Relaxed structures from a DFT study of interstitial Cu inside the layer in free-standing monolayer 2H-MoTe2

They can include metastable forms and reference structures, such as a clean host or a free molecule. Learned potentials proposed many of the starting structures, and made any amorphous part.

A slab (CuMo36Te72, charge -1, net moment 2 μB), relaxed in r2SCAN+rVV10:
109
Lattice="21.2375 0 0 -10.6187 18.3922 0 0 0 20" pbc="T T F"
Te -1.76 5.258 8.108
Te -7.003 14.263 8.146
Te 5.129 17.259 8.104
Te 7.114 2.04 8.212
Te 10.637 2.043 8.202
Te 14.18 2.016 8.209
Te 3.599 2.058 8.217
Te 0.057 2.167 8.223
Te 5.329 5.131 8.215
Te 8.87 5.115 8.205
Te 12.412 5.102 8.216
Te 15.961 5.092 8.212
Te 1.801 5.199 8.166
Te -3.545 8.203 8.206
Te 0.016 8.212 8.214
Te 3.557 8.2 8.193
Te 7.098 8.181 8.2
Te 10.63 8.183 8.211
Te 14.164 8.17 8.2
Te -5.298 11.233 8.2
Te -1.77 11.241 8.192
Te 1.75 11.233 8.191
Te 5.292 11.217 8.204
Te 8.847 11.254 8.209
Te 12.397 11.251 8.21
Te 3.467 14.249 8.198
Te 6.959 14.244 8.158
Te -3.521 14.295 8.214
Te -0.021 14.282 8.193
Te -8.729 17.291 8.192
Te -5.231 17.35 8.17
Te 1.721 17.346 8.208
Te 8.725 17.25 8.201
Te -1.753 17.357 8.189
Te 17.776 1.951 8.302
Te 10.617 14.356 8.262
Cu 1.17 0.59 9.995
Mo 19.75 0.816 9.999
Mo 12.413 3.043 9.999
Mo 15.939 3.047 10
Mo 5.357 3.082 9.998
Mo 8.883 3.072 9.999
Mo 1.877 3.242 9.998
Mo -1.713 3.412 10
Mo 7.107 6.149 9.999
Mo 10.636 6.134 9.999
Mo 14.191 6.131 9.999
Mo -3.509 6.163 9.999
Mo 0.007 6.164 9.999
Mo 3.544 6.186 9.999
Mo -1.77 9.22 9.999
Mo 1.793 9.219 9.999
Mo 5.319 9.188 9.999
Mo 8.852 9.208 9.999
Mo 12.407 9.198 9.999
Mo 15.922 9.2 9.999
Mo -3.525 12.244 9.999
Mo -0.012 12.25 9.999
Mo 3.505 12.225 10
Mo 7.041 12.249 10
Mo -7.045 12.263 9.999
Mo 10.622 12.255 9.999
Mo -8.675 15.227 9.998
Mo 8.657 15.196 10
Mo -5.291 15.318 9.998
Mo -1.751 15.323 9.999
Mo 1.725 15.291 10
Mo 5.201 15.284 10
Mo 6.76 18.107 10
Mo 3.5 18.343 10
Mo -6.905 18.366 9.997
Mo -3.488 18.363 9.999
Mo -0.017 18.39 9.999
Te 17.777 1.952 11.697
Te 10.618 14.356 11.736
Te 7.114 2.04 11.785
Te 10.636 2.044 11.796
Te 14.18 2.016 11.791
Te 3.598 2.057 11.778
Te 0.058 2.169 11.774
Te 5.329 5.13 11.782
Te 8.869 5.115 11.793
Te 12.412 5.102 11.782
Te 15.961 5.093 11.787
Te 1.801 5.197 11.831
Te -3.545 8.203 11.793
Te 0.016 8.212 11.784
Te 3.557 8.2 11.805
Te 7.097 8.181 11.798
Te 10.63 8.183 11.788
Te 14.164 8.171 11.798
Te -5.298 11.234 11.798
Te -1.771 11.241 11.806
Te 1.75 11.233 11.808
Te 5.292 11.217 11.795
Te 8.848 11.254 11.79
Te 12.397 11.251 11.788
Te 3.467 14.249 11.802
Te 6.959 14.244 11.842
Te -3.522 14.295 11.784
Te -0.021 14.282 11.806
Te -8.734 17.294 11.798
Te -5.232 17.35 11.826
Te 1.72 17.346 11.791
Te 8.725 17.25 11.798
Te -1.753 17.357 11.809
Te -1.76 5.258 11.89
Te -7.004 14.265 11.851
Te 5.129 17.259 11.896

A slab (CuMo36Te72, charge -1, net moment 4 μB), relaxed in r2SCAN+rVV10:
109
Lattice="21.2375 0 0 -10.6187 18.3922 0 0 0 20" pbc="T T F"
Te 1.778 5.248 8.127
Te -1.766 5.29 8.111
Te -6.98 14.245 8.133
Te 6.957 14.231 8.133
Te -5.194 17.313 8.122
Te 5.159 17.264 8.108
Te 7.092 2.032 8.205
Te 10.634 2.044 8.198
Te 14.186 2.016 8.212
Te 0.039 2.208 8.215
Te 5.306 5.114 8.208
Te 8.856 5.105 8.21
Te 12.408 5.099 8.214
Te 15.962 5.095 8.213
Te -3.548 8.215 8.202
Te 0.007 8.241 8.206
Te 3.553 8.199 8.202
Te 7.089 8.17 8.196
Te 10.625 8.175 8.209
Te 14.161 8.165 8.2
Te -5.296 11.227 8.198
Te -1.764 11.25 8.19
Te 1.755 11.242 8.188
Te 5.29 11.213 8.2
Te 8.84 11.243 8.209
Te 12.397 11.243 8.207
Te -3.503 14.282 8.205
Te -0.008 14.287 8.188
Te 3.479 14.256 8.203
Te 8.775 17.241 8.226
Te -8.71 17.258 8.177
Te -1.746 17.359 8.199
Te 1.736 17.351 8.205
Te 3.534 2.011 8.27
Te 17.793 1.962 8.305
Te 10.619 14.345 8.268
Mo 10.617 0.005 9.998
Cu 1.22 0.601 9.967
Mo 19.772 0.835 10.001
Mo 12.408 3.042 9.999
Mo 15.947 3.05 10
Mo 5.341 3.073 9.995
Mo 8.868 3.053 9.997
Mo -1.709 3.442 10.001
Mo 1.825 3.353 9.997
Mo 7.079 6.137 9.997
Mo 10.63 6.127 9.998
Mo 14.186 6.126 9.999
Mo -3.514 6.182 10
Mo -0.001 6.206 9.999
Mo 3.527 6.167 9.997
Mo -1.774 9.235 9.999
Mo 1.783 9.231 9.999
Mo 5.322 9.186 9.998
Mo 8.843 9.193 9.997
Mo 12.404 9.192 9.997
Mo 15.92 9.199 9.998
Mo -3.522 12.242 9.997
Mo 3.51 12.224 9.999
Mo 7.033 12.247 9.998
Mo 10.62 12.236 9.996
Mo -7.04 12.255 9.996
Mo -0.003 12.259 9.998
Mo -8.645 15.2 9.988
Mo 8.626 15.153 9.998
Mo -5.261 15.313 9.993
Mo -1.742 15.313 9.997
Mo 1.731 15.3 9.999
Mo 5.228 15.282 9.999
Mo 6.791 18.117 10.001
Mo -6.844 18.238 9.989
Mo 3.515 18.341 9.999
Mo -3.513 18.36 9.995
Te 3.534 2.006 11.717
Te 17.792 1.964 11.698
Te 10.624 14.347 11.72
Te 7.091 2.031 11.786
Te 10.632 2.044 11.798
Te 14.184 2.016 11.787
Te 0.042 2.21 11.778
Te 5.306 5.112 11.785
Te 8.855 5.105 11.784
Te 12.407 5.099 11.783
Te 15.961 5.096 11.786
Te -3.549 8.216 11.796
Te 0.007 8.241 11.792
Te 3.553 8.199 11.794
Te 7.09 8.169 11.798
Te 10.625 8.176 11.786
Te 14.16 8.167 11.797
Te -5.297 11.23 11.797
Te 1.755 11.242 11.809
Te 5.291 11.212 11.796
Te 8.842 11.244 11.785
Te 12.397 11.245 11.786
Te -1.765 11.251 11.807
Te -3.506 14.284 11.786
Te -0.01 14.288 11.808
Te 3.479 14.256 11.795
Te 8.77 17.239 11.775
Te -8.731 17.273 11.774
Te -1.749 17.359 11.794
Te 1.734 17.351 11.793
Te 1.779 5.246 11.869
Te -1.766 5.291 11.889
Te 6.958 14.23 11.863
Te -6.984 14.252 11.852
Te -5.201 17.314 11.863
Te 5.157 17.263 11.892

A slab (CuMo36Te72, charge -1, net moment 2 μB), relaxed in HSE06:
109
Lattice="21.0747 0 0 -10.5374 18.2512 0 0 0 20" pbc="T T F"
Te 7.027 2.025 8.124
Te 10.536 2.025 8.124
Te 5.254 5.063 8.14
Te 8.782 5.071 8.119
Te 12.309 5.063 8.141
Te -1.756 5.155 8.112
Te 3.51 8.117 8.124
Te 7.025 8.114 8.119
Te 10.538 8.114 8.119
Te 14.053 8.117 8.125
Te -5.262 11.159 8.125
Te -1.756 11.164 8.126
Te 1.75 11.16 8.125
Te 5.265 11.157 8.125
Te 8.781 11.173 8.142
Te 12.298 11.157 8.125
Te -3.505 14.193 8.126
Te -0.007 14.193 8.126
Te -8.709 17.198 8.112
Te -1.756 17.231 8.125
Te 5.197 17.197 8.113
Te 3.501 2.007 8.177
Te 14.061 2.007 8.178
Te 1.731 5.073 8.176
Te 15.831 5.073 8.178
Te -3.513 8.13 8.156
Te 0.001 8.13 8.155
Te -7.011 14.188 8.156
Te 3.499 14.189 8.156
Te 7.011 14.219 8.178
Te 10.551 14.219 8.178
Te -5.254 17.231 8.155
Te 1.742 17.231 8.156
Te -0.034 2.01 8.357
Te 17.596 2.01 8.358
Te 8.781 17.278 8.358
Mo 7.049 0.003 9.92
Mo 10.513 0.003 9.921
Mo 5.289 3.028 9.926
Mo 8.781 3.044 9.908
Mo 12.273 3.028 9.927
Mo 3.509 6.111 9.926
Mo 7.027 6.087 9.906
Mo 10.536 6.087 9.906
Mo 14.054 6.111 9.927
Mo -5.281 9.148 9.921
Mo 1.769 9.148 9.92
Mo 5.269 9.128 9.908
Mo 8.781 9.126 9.906
Mo 12.294 9.128 9.909
Mo -1.756 9.164 9.93
Mo -7.013 12.148 9.921
Mo 3.501 12.148 9.921
Mo -3.505 12.173 9.918
Mo -0.007 12.173 9.918
Mo 7.001 12.16 9.927
Mo 10.562 12.16 9.927
Mo -5.236 15.193 9.931
Mo -1.756 15.203 9.918
Mo 1.724 15.193 9.931
Mo 1.823 3.082 9.985
Mo 15.74 3.082 9.987
Mo -3.478 6.13 9.967
Mo -0.033 6.13 9.967
Mo 8.781 15.134 9.987
Mo -8.726 15.219 9.967
Mo 5.214 15.218 9.968
Mo -7.003 18.202 9.967
Mo 3.491 18.202 9.968
Mo -1.756 3.372 10.056
Mo -10.252 18.089 10.056
Mo 6.74 18.089 10.057
Cu 19.319 1.016 10.761
Te 3.572 2.014 11.738
Te 7.046 2.03 11.709
Te 10.516 2.03 11.709
Te 13.991 2.014 11.739
Te 1.773 5.13 11.738
Te 5.275 5.075 11.695
Te 8.781 5.075 11.691
Te 12.287 5.075 11.696
Te 15.79 5.13 11.739
Te 3.523 8.131 11.708
Te 7.028 8.112 11.691
Te 10.535 8.112 11.691
Te 14.04 8.132 11.709
Te -3.524 8.174 11.721
Te 0.012 8.174 11.72
Te 5.258 11.137 11.709
Te 8.781 11.148 11.696
Te 12.304 11.137 11.709
Te -5.26 11.16 11.712
Te -1.756 11.177 11.716
Te 1.748 11.16 11.711
Te -6.978 14.157 11.721
Te -3.494 14.186 11.717
Te -0.019 14.186 11.717
Te 3.466 14.156 11.721
Te 6.982 14.154 11.739
Te 10.581 14.154 11.739
Te -5.21 17.219 11.72
Te -1.756 17.229 11.711
Te 1.698 17.219 11.721
Te 0.151 2.117 11.846
Te 17.412 2.117 11.847
Te 8.781 17.066 11.847
Te -1.756 5.264 11.887
Te -8.615 17.144 11.887
Te 5.102 17.143 11.888

A slab (CuMo36Te72, charge -1), relaxed in HSE06:
109
Lattice="21.0747 0 0 -10.5374 18.2512 0 0 0 20" pbc="T T F"
Te 7.027 2.022 8.128
Te 10.537 2.024 8.126
Te 5.249 5.059 8.141
Te 8.778 5.068 8.124
Te 12.306 5.061 8.147
Te -1.761 5.158 8.107
Te 3.508 8.117 8.128
Te 7.021 8.11 8.124
Te 10.536 8.111 8.122
Te 14.051 8.115 8.131
Te -5.262 11.157 8.128
Te -1.757 11.164 8.13
Te 1.75 11.16 8.13
Te 5.265 11.155 8.125
Te 8.78 11.169 8.147
Te 12.297 11.152 8.13
Te -3.503 14.19 8.13
Te -0.004 14.193 8.128
Te -8.707 17.189 8.107
Te -1.754 17.229 8.13
Te 5.197 17.196 8.11
Te 3.504 1.995 8.183
Te 14.064 2.008 8.182
Te 1.724 5.079 8.183
Te 15.826 5.073 8.173
Te -3.515 8.127 8.165
Te -0.002 8.136 8.154
Te -7.013 14.186 8.165
Te 3.502 14.187 8.16
Te 7.015 14.218 8.181
Te 10.55 14.211 8.173
Te -5.249 17.224 8.154
Te 1.744 17.232 8.16
Te -0.023 2.015 8.343
Te 17.602 2.015 8.364
Te 8.789 17.28 8.364
Mo 7.048 -0.002 9.923
Mo 10.516 0.004 9.924
Mo 5.292 3.026 9.929
Mo 8.784 3.039 9.912
Mo 12.273 3.024 9.931
Mo 3.51 6.112 9.929
Mo 7.02 6.081 9.91
Mo 10.533 6.086 9.911
Mo 14.055 6.108 9.932
Mo 1.766 9.147 9.923
Mo 5.267 9.129 9.912
Mo 8.78 9.121 9.911
Mo 12.289 9.123 9.914
Mo 15.79 9.149 9.925
Mo -1.752 9.166 9.934
Mo 3.505 12.146 9.924
Mo 14.062 12.142 9.925
Mo -3.507 12.171 9.922
Mo -0.006 12.175 9.921
Mo 6.998 12.159 9.931
Mo 10.562 12.161 9.931
Mo -5.232 15.193 9.934
Mo -1.753 15.2 9.921
Mo 1.727 15.193 9.934
Mo 1.821 3.08 9.984
Mo 15.741 3.091 9.988
Mo -3.488 6.117 9.97
Mo -0.055 6.143 9.967
Mo 8.791 15.129 9.988
Mo -8.741 15.214 9.97
Mo 5.22 15.222 9.969
Mo -7.002 18.173 9.967
Mo 3.498 18.202 9.97
Mo -1.728 3.381 10.051
Mo -10.229 18.106 10.051
Mo 6.731 18.083 10.056
Cu 19.323 1.016 10.725
Te 3.57 2.002 11.732
Te 7.045 2.027 11.711
Te 10.517 2.028 11.715
Te 13.996 2.014 11.74
Te 1.763 5.133 11.733
Te 5.269 5.07 11.7
Te 8.777 5.071 11.694
Te 12.285 5.073 11.698
Te 15.787 5.128 11.749
Te 3.521 8.13 11.711
Te 7.024 8.108 11.694
Te 10.532 8.108 11.698
Te 14.038 8.129 11.713
Te -3.525 8.169 11.719
Te 0.01 8.177 11.727
Te 5.259 11.136 11.715
Te 8.78 11.145 11.698
Te 12.303 11.134 11.713
Te -5.26 11.159 11.719
Te -1.756 11.177 11.721
Te 1.748 11.16 11.714
Te 10.578 14.15 11.749
Te -6.981 14.156 11.719
Te -3.492 14.184 11.721
Te -0.015 14.186 11.722
Te 3.47 14.156 11.722
Te 6.987 14.155 11.74
Te -5.208 17.213 11.727
Te -1.755 17.227 11.714
Te 1.701 17.22 11.722
Te 0.15 2.115 11.84
Te 17.42 2.109 11.838
Te 8.78 17.074 11.839
Te -1.76 5.261 11.891
Te -8.618 17.138 11.891
Te 5.103 17.141 11.893

A slab (CuMo36Te72, charge -2, net moment 1 μB), relaxed in r2SCAN+rVV10:
109
Lattice="21.2375 0 0 -10.6187 18.3922 0 0 0 20" pbc="T T F"
Te -1.767 5.292 8.099
Te -8.687 17.279 8.082
Te 5.154 17.281 8.102
Te 0.105 2.116 8.171
Te 17.586 2.108 8.18
Te 1.776 5.156 8.249
Te 8.837 17.246 8.171
Te 3.578 2.019 8.251
Te 7.094 2.04 8.272
Te 10.605 2.04 8.277
Te 14.118 2.018 8.261
Te 5.31 5.106 8.286
Te 8.851 5.111 8.29
Te 12.393 5.109 8.281
Te 15.934 5.16 8.261
Te -3.545 8.235 8.266
Te 0.011 8.227 8.273
Te 3.55 8.188 8.274
Te 7.083 8.174 8.288
Te 10.62 8.175 8.291
Te 14.157 8.191 8.276
Te -5.295 11.249 8.27
Te 1.764 11.245 8.271
Te 5.304 11.227 8.275
Te 8.854 11.244 8.284
Te 12.401 11.232 8.272
Te -1.766 11.262 8.265
Te -7.031 14.272 8.264
Te -3.516 14.294 8.262
Te -0.015 14.294 8.267
Te 3.501 14.272 8.271
Te 7.043 14.279 8.251
Te 10.663 14.288 8.253
Te -5.256 17.35 8.267
Te 1.717 17.349 8.267
Te -1.769 17.357 8.269
Cu 19.483 1.017 9.357
Mo 1.821 3.102 10.012
Mo 15.886 3.091 10.016
Mo -1.803 3.418 9.966
Mo -3.472 6.185 10.034
Mo -0.044 6.162 10.032
Mo 8.844 15.27 10.012
Mo -8.776 15.364 10.027
Mo 5.259 15.35 10.033
Mo -10.299 18.205 9.959
Mo 6.762 18.246 9.967
Mo -7.077 18.32 10.026
Mo 3.527 18.313 10.035
Mo 5.323 3.044 10.06
Mo 8.846 3.062 10.076
Mo 12.372 3.056 10.062
Mo 7.079 6.132 10.078
Mo 10.627 6.128 10.078
Mo 3.535 6.152 10.062
Mo 14.161 6.154 10.061
Mo -5.315 9.225 10.069
Mo -1.771 9.241 10.062
Mo 1.788 9.219 10.069
Mo 5.312 9.195 10.078
Mo 8.849 9.201 10.078
Mo 12.394 9.203 10.076
Mo -7.061 12.244 10.067
Mo 3.53 12.24 10.069
Mo -3.526 12.27 10.071
Mo -0.004 12.265 10.072
Mo 7.063 12.257 10.062
Mo 10.645 12.262 10.06
Mo -5.267 15.303 10.058
Mo -1.769 15.317 10.071
Mo 1.735 15.308 10.062
Mo -3.511 18.39 10.067
Mo -0.026 18.385 10.069
Te -0.05 2.021 11.647
Te 17.716 2.035 11.688
Te 8.844 17.425 11.653
Te 3.521 2.013 11.82
Te 14.171 2.015 11.817
Te 1.744 5.106 11.825
Te 15.963 5.117 11.816
Te -3.538 8.201 11.845
Te 0.003 8.192 11.837
Te -7.059 14.299 11.838
Te 3.527 14.296 11.84
Te 7.071 14.332 11.824
Te 10.639 14.34 11.817
Te -5.293 17.36 11.835
Te 1.75 17.359 11.846
Te 7.077 2.037 11.867
Te 10.62 2.038 11.864
Te 5.293 5.095 11.85
Te 8.851 5.108 11.868
Te 12.41 5.1 11.856
Te -1.764 5.206 11.916
Te 3.54 8.175 11.869
Te 7.082 8.175 11.871
Te 10.623 8.177 11.867
Te 14.166 8.179 11.865
Te -5.298 11.25 11.869
Te 1.765 11.244 11.871
Te 5.31 11.242 11.868
Te 12.396 11.248 11.867
Te -1.767 11.252 11.872
Te 8.855 11.264 11.852
Te -3.528 14.301 11.873
Te -0.007 14.299 11.871
Te -8.765 17.324 11.918
Te 5.229 17.321 11.915
Te -1.771 17.36 11.87

A slab (CuMo36Te72, charge -2, net moment 1 μB), relaxed in r2SCAN+rVV10:
109
Lattice="21.2375 0 0 -10.6187 18.3922 0 0 0 20" pbc="T T F"
Te 1.791 5.232 8.145
Te -1.762 5.287 8.109
Te -5.234 17.337 8.148
Te 5.158 17.261 8.106
Te 3.565 2.035 8.249
Te 7.1 2.031 8.213
Te 10.637 2.036 8.203
Te 14.191 2.008 8.213
Te 0.052 2.204 8.224
Te 5.308 5.121 8.218
Te 8.86 5.103 8.211
Te 12.416 5.092 8.219
Te 15.974 5.09 8.217
Te -3.545 8.222 8.202
Te 0.011 8.233 8.214
Te 3.552 8.21 8.196
Te 7.088 8.171 8.204
Te 10.628 8.166 8.207
Te 14.169 8.164 8.206
Te -5.297 11.238 8.192
Te 1.751 11.246 8.19
Te 5.286 11.217 8.193
Te 8.838 11.234 8.219
Te 12.401 11.234 8.217
Te -1.77 11.256 8.193
Te 6.994 14.246 8.181
Te -7.035 14.274 8.181
Te -3.528 14.295 8.214
Te -0.016 14.29 8.191
Te 3.484 14.254 8.204
Te 10.617 14.287 8.211
Te 8.779 17.239 8.233
Te -8.765 17.287 8.205
Te 1.732 17.344 8.207
Te -1.755 17.356 8.197
Te 17.8 1.956 8.3
Cu 1.213 0.652 9.994
Mo 19.768 0.845 10
Mo 12.415 3.034 10
Mo 15.953 3.04 10
Mo 5.346 3.072 9.998
Mo 8.877 3.056 9.999
Mo 1.853 3.311 9.998
Mo -1.718 3.443 10
Mo 7.089 6.137 9.999
Mo 10.634 6.122 9.999
Mo 14.197 6.121 10
Mo -3.503 6.194 10
Mo 0.007 6.191 9.999
Mo 3.526 6.195 9.999
Mo -5.311 9.212 9.999
Mo -1.773 9.239 10
Mo 1.788 9.236 9.999
Mo 5.315 9.198 9.999
Mo 8.852 9.182 9.999
Mo 12.401 9.178 9.999
Mo -7.031 12.246 9.999
Mo -3.531 12.245 9.999
Mo 3.511 12.222 10
Mo 7.019 12.232 9.999
Mo 10.621 12.246 9.999
Mo -0.008 12.262 10
Mo 8.756 15.153 9.999
Mo 12.453 15.2 9.997
Mo -5.285 15.335 9.998
Mo -1.751 15.317 9.999
Mo 1.731 15.294 10
Mo 5.222 15.291 10
Mo 6.786 18.116 10
Mo -6.899 18.298 9.997
Mo 3.512 18.33 10
Mo -3.507 18.353 9.999
Mo -0.009 18.386 9.999
Te 3.564 2.033 11.746
Te 17.8 1.956 11.701
Te 7.099 2.031 11.785
Te 10.636 2.037 11.796
Te 14.191 2.008 11.787
Te 0.053 2.205 11.773
Te 5.308 5.12 11.78
Te 8.86 5.103 11.788
Te 12.415 5.093 11.78
Te 15.973 5.091 11.783
Te -3.545 8.222 11.798
Te 0.011 8.233 11.785
Te 3.552 8.209 11.802
Te 7.088 8.17 11.794
Te 10.628 8.167 11.791
Te 14.168 8.164 11.793
Te -5.297 11.238 11.807
Te 1.751 11.246 11.809
Te 5.286 11.217 11.806
Te 8.838 11.235 11.779
Te 12.401 11.234 11.781
Te -1.77 11.256 11.806
Te 6.994 14.246 11.817
Te -7.036 14.276 11.815
Te -3.529 14.296 11.783
Te -0.017 14.29 11.808
Te 3.484 14.254 11.795
Te 10.619 14.288 11.786
Te 8.778 17.238 11.766
Te -8.771 17.29 11.785
Te -5.236 17.338 11.848
Te 1.732 17.344 11.793
Te -1.756 17.356 11.801
Te 1.791 5.231 11.853
Te -1.762 5.287 11.891
Te 5.157 17.261 11.894

A slab (CuMo36Te72, charge -2, net moment 3 μB), relaxed in r2SCAN+rVV10:
109
Lattice="21.2375 0 0 -10.6187 18.3922 0 0 0 20" pbc="T T F"
Te 1.789 5.224 8.143
Te -1.761 5.276 8.109
Te 6.945 14.227 8.129
Te -6.988 14.259 8.136
Te 5.146 17.255 8.107
Te 3.572 2.036 8.249
Te 7.106 2.031 8.212
Te 10.638 2.04 8.204
Te 14.188 2.007 8.213
Te 0.054 2.181 8.227
Te 5.312 5.123 8.22
Te 8.862 5.108 8.209
Te 12.415 5.098 8.217
Te 15.971 5.092 8.219
Te -3.543 8.215 8.2
Te 0.011 8.226 8.216
Te 3.551 8.203 8.194
Te 7.091 8.175 8.201
Te 10.628 8.18 8.215
Te 14.166 8.169 8.203
Te -5.296 11.234 8.203
Te -1.767 11.248 8.19
Te 1.751 11.238 8.188
Te 5.286 11.211 8.204
Te 8.84 11.251 8.212
Te 12.397 11.253 8.21
Te -3.509 14.291 8.211
Te -0.014 14.282 8.191
Te 3.471 14.251 8.204
Te 8.754 17.232 8.231
Te -8.728 17.286 8.196
Te -5.214 17.331 8.153
Te 1.728 17.343 8.204
Te -1.746 17.354 8.194
Te 17.794 1.953 8.301
Te 10.616 14.361 8.276
Cu 1.215 0.623 9.992
Mo 19.759 0.83 10
Mo 12.415 3.039 9.999
Mo 15.947 3.039 10
Mo 5.353 3.073 9.998
Mo 8.879 3.062 9.999
Mo 1.856 3.306 9.998
Mo -1.713 3.432 10
Mo 7.096 6.145 9.999
Mo 10.635 6.127 9.999
Mo 14.191 6.128 9.999
Mo -3.499 6.188 9.999
Mo 0.005 6.182 9.999
Mo 3.522 6.191 9.999
Mo -5.311 9.199 9.999
Mo -1.775 9.235 9.999
Mo 1.791 9.231 9.999
Mo 5.314 9.185 9.999
Mo 8.844 9.203 9.999
Mo 12.409 9.199 9.999
Mo -3.518 12.246 9.999
Mo 3.503 12.222 10
Mo 7.027 12.247 9.999
Mo 10.618 12.244 9.999
Mo -7.042 12.263 9.999
Mo -0.007 12.253 9.999
Mo 8.607 15.142 9.999
Mo -8.646 15.207 9.997
Mo -5.268 15.313 9.998
Mo -1.741 15.316 9.999
Mo 1.724 15.295 10
Mo 5.217 15.275 10
Mo 6.768 18.115 10
Mo -6.878 18.303 9.996
Mo 3.503 18.327 10
Mo -3.49 18.352 9.998
Mo -0.006 18.387 9.999
Te 3.572 2.035 11.745
Te 17.795 1.953 11.699
Te 10.618 14.361 11.721
Te 7.105 2.031 11.784
Te 10.637 2.04 11.795
Te 14.187 2.008 11.787
Te 0.056 2.182 11.769
Te 5.312 5.122 11.777
Te 8.862 5.108 11.789
Te 12.414 5.098 11.782
Te 15.971 5.092 11.78
Te -3.543 8.215 11.799
Te 0.011 8.226 11.783
Te 3.551 8.202 11.804
Te 7.091 8.174 11.798
Te 10.628 8.18 11.783
Te 14.165 8.169 11.796
Te -5.297 11.235 11.794
Te -1.767 11.248 11.808
Te 1.751 11.238 11.811
Te 5.286 11.211 11.795
Te 8.841 11.251 11.786
Te 12.397 11.253 11.788
Te -3.51 14.291 11.787
Te -0.015 14.282 11.808
Te 3.471 14.251 11.796
Te 8.754 17.231 11.768
Te -8.733 17.29 11.791
Te -5.216 17.332 11.842
Te 1.727 17.344 11.796
Te -1.747 17.354 11.804
Te 1.79 5.223 11.854
Te -1.761 5.276 11.89
Te 6.946 14.227 11.87
Te -6.989 14.261 11.859
Te 5.146 17.255 11.893

A slab (CuMo36Te72, charge -2, net moment 3 μB), relaxed in HSE06:
109
Lattice="21.0747 0 0 -10.5374 18.2512 0 0 0 20" pbc="T T F"
Te -1.754 5.256 8.117
Te -6.924 14.142 8.142
Te 6.886 14.12 8.135
Te 5.101 17.126 8.117
Te 7.051 2.016 8.22
Te 10.552 2.03 8.211
Te 14.072 2.002 8.22
Te 0.043 2.194 8.239
Te 5.263 5.086 8.231
Te 8.787 5.072 8.217
Te 12.31 5.065 8.224
Te 15.837 5.063 8.224
Te 1.766 5.202 8.153
Te 3.521 8.149 8.2
Te 7.032 8.114 8.208
Te 10.541 8.122 8.222
Te 14.052 8.111 8.21
Te -3.52 8.159 8.21
Te 0.009 8.179 8.218
Te -5.252 11.148 8.208
Te 5.241 11.128 8.21
Te -1.752 11.167 8.197
Te 1.737 11.159 8.196
Te 8.768 11.168 8.221
Te 12.303 11.167 8.218
Te 3.441 14.145 8.208
Te -3.475 14.18 8.216
Te -0.011 14.177 8.197
Te -8.629 17.138 8.193
Te 8.685 17.102 8.249
Te -5.16 17.192 8.159
Te -1.728 17.222 8.2
Te 1.714 17.216 8.212
Te 3.54 2.014 8.265
Te 17.651 1.951 8.307
Te 10.54 14.25 8.285
Mo 10.532 0 10
Cu 1.204 0.594 9.996
Mo 19.598 0.837 9.999
Mo 5.312 3.048 9.999
Mo 8.808 3.042 9.999
Mo 12.315 3.023 10
Mo 15.817 3.03 10
Mo 1.845 3.298 9.999
Mo -1.707 3.425 10
Mo -3.49 6.145 10
Mo 7.035 6.101 10
Mo 10.546 6.085 10
Mo 14.075 6.087 10
Mo -0.009 6.164 10
Mo 3.489 6.157 9.999
Mo -5.274 9.134 10
Mo 5.27 9.119 10
Mo 8.771 9.134 10
Mo 12.31 9.129 9.999
Mo -1.76 9.171 10
Mo 1.774 9.168 10
Mo 3.474 12.135 10
Mo 10.537 12.147 9.999
Mo -6.981 12.162 9.999
Mo -3.489 12.154 9.999
Mo -0.007 12.165 10
Mo 6.965 12.154 10
Mo 8.538 15.018 10
Mo -8.565 15.079 9.998
Mo -5.215 15.189 9.999
Mo -1.723 15.201 9.999
Mo 1.713 15.181 10
Mo 5.166 15.16 10
Mo 6.713 17.984 10
Mo -6.807 18.15 9.998
Mo -3.453 18.209 9.999
Mo 3.471 18.201 10
Te 3.54 2.013 11.732
Te 17.651 1.952 11.693
Te 10.541 14.25 11.713
Te 7.05 2.015 11.778
Te 10.552 2.03 11.788
Te 14.072 2.002 11.78
Te 0.043 2.195 11.76
Te 5.263 5.085 11.768
Te 8.787 5.072 11.782
Te 12.31 5.065 11.775
Te 15.837 5.063 11.776
Te 1.766 5.201 11.846
Te 3.521 8.148 11.799
Te 7.032 8.114 11.791
Te 10.541 8.122 11.777
Te 14.052 8.111 11.789
Te -3.52 8.159 11.79
Te 0.009 8.179 11.782
Te -5.252 11.149 11.791
Te 5.241 11.128 11.79
Te -1.753 11.167 11.802
Te 1.737 11.159 11.804
Te 8.769 11.168 11.778
Te 12.303 11.167 11.78
Te 3.441 14.145 11.792
Te -3.475 14.181 11.782
Te -0.011 14.177 11.802
Te -8.632 17.14 11.8
Te 8.685 17.102 11.75
Te -5.161 17.192 11.838
Te -1.728 17.222 11.799
Te 1.713 17.216 11.788
Te -1.754 5.256 11.882
Te -6.925 14.143 11.855
Te 6.887 14.12 11.864
Te 5.101 17.126 11.883
